Relaxed structures from a DFT study of the aqueous cleavage of the Si-C bond of SiF3-CH3 (a cluster model of a low-k organosilicate) by F⁻; 4 further explicit waters

They can include metastable forms and fragments. Learned potentials proposed many of the starting structures.

The reactants' complex (1 C, 4 F, 11 H, 4 O and 1 Si atoms, charge -1, singlet), relaxed in B3LYP-D4 in a continuum of water:
21
pbc="F F F"
F -0.126 -0.389 1.419
Si 0.972 -1.499 1.088
F 1.424 -2.063 2.517
F 2.25 -0.696 0.554
C 0.401 -2.812 -0.027
F 0.051 2.473 -0.501
O -2.409 -0.359 -1.025
O -2.325 2.067 0.427
O 0.218 0.257 -1.818
O 2.101 2.385 1.094
H 1.199 -3.56 -0.159
H -0.482 -3.308 0.405
H 0.134 -2.392 -1.007
H 1.311 2.414 0.485
H -2.505 0.444 -0.466
H -2.25 1.941 1.384
H -1.393 2.259 0.113
H 0.186 1.141 -1.348
H 0.299 0.474 -2.758
H -1.496 -0.26 -1.378
H 2.442 1.483 1.003

The products' complex (1 C, 4 F, 11 H, 4 O and 1 Si atoms, charge -1, singlet), relaxed in B3LYP-D4 in a continuum of water:
21
pbc="F F F"
F 0.174 -0.752 -4.03
Si 0.543 -0.347 -2.482
F -0.451 1.026 -2.628
F 1.575 -1.685 -2.393
C 1.104 1.743 1.012
F 1.837 0.642 -2.28
O 0.576 -2.06 1.078
O -0.337 -0.937 -1.211
O -2.314 0.409 0.088
O -1.239 -0.514 2.449
H 0.239 1.959 0.369
H 1.927 2.429 0.765
H 1.426 0.706 0.846
H 0.365 -3.006 1.077
H 0.298 -1.73 0.186
H 0.819 1.874 2.066
H -1.071 -0.371 -0.862
H -2.209 1.371 0.046
H -1.974 0.153 0.983
H -0.555 -1.1 2.038
H -0.732 0.189 2.884

An intermediate (1 C, 4 F, 11 H, 4 O and 1 Si atoms, charge -1, singlet), relaxed in B3LYP-D4 in a continuum of water:
21
pbc="F F F"
F -1.218 1.62 1.873
Si 0.305 1.064 1.335
F -0.079 1.635 -0.175
F -0.174 -0.476 1.723
C 1.252 2.11 2.547
F 1.72 0.361 0.62
O -0.543 0.326 -2.675
O 1.527 -1.257 -1.618
O -0.46 -2.594 -0.199
O -2.4 -1.571 -1.863
H 2.339 1.965 2.492
H 0.914 1.887 3.572
H 1.028 3.174 2.364
H -1.27 -0.295 -2.431
H -0.455 0.905 -1.897
H 0.869 -0.73 -2.129
H 1.72 -0.686 -0.846
H -0.464 -2.012 0.582
H 0.292 -2.242 -0.735
H -3.121 -1.201 -1.332
H -1.782 -1.983 -1.207

An intermediate (1 C, 4 F, 11 H, 4 O and 1 Si atoms, charge -1, singlet), relaxed in B3LYP-D4 in a continuum of water:
21
pbc="F F F"
F -1.052 1.305 3.091
Si -0.566 1.302 1.511
F -0.502 3.03 1.57
F -0.829 -0.433 1.514
C 1.248 1.086 1.127
F 2.403 -0.028 -2.6
O -1.755 1.386 0.313
O 0.605 -1.521 -1.975
O 0.828 -2.35 0.611
O -1.756 -0.205 -1.892
H 1.36 0.57 0.16
H 1.724 0.444 1.886
H 1.796 2.037 1.078
H -1.781 0.351 -1.072
H -1.95 2.295 0.041
H 0.726 -1.868 -1.053
H 1.644 -0.646 -2.321
H 0.222 -1.683 1.006
H 0.396 -3.205 0.76
H -2.495 -0.824 -1.8
H -0.266 -1.04 -1.955

An intermediate (1 C, 4 F, 11 H, 4 O and 1 Si atoms, charge -1, singlet), relaxed in B3LYP-D4 in a continuum of water:
21
pbc="F F F"
F -1.11 1.486 2.178
Si -0.083 1.239 0.84
F -0.197 2.897 0.451
F -0.365 -0.46 0.981
C 1.566 1.288 1.767
F 0.647 0.957 -0.712
O -1.829 1.145 -0.207
O 0.591 -1.313 -2.201
O 0.89 -2.721 0.206
O -2.098 -0.881 -1.92
H 1.433 1.477 2.845
H 2.221 2.083 1.372
H 2.113 0.336 1.664
H -1.925 0.374 -0.842
H -1.957 1.949 -0.735
H 0.781 -1.961 -1.486
H 0.708 -0.452 -1.742
H 0.492 -1.904 0.58
H 1.796 -2.738 0.549
H -2.515 -1.647 -1.497
H -1.159 -1.155 -2.087
